Relaxed crystal structures

ZrWSi (Pnma), relaxed in PBEsol:
{"group": "Pnma", "cell": {"a": 6.919, "b": 3.512, "c": 8.165}, "sites": [["Zr", "4c", 0.0408, 0.25, 0.1666], ["W", "4c", 0.1303, 0.25, 0.5596], ["Si", "4c", 0.2567, 0.25, 0.8594]]}

Ti2W (P-3m1), relaxed in PBEsol:
{"group": "P-3m1", "cell": {"a": 4.447, "c": 2.778}, "sites": [["Ti", "2d", "1/3", "2/3", 0.296], ["W", "1a", 0, 0, 0]]}
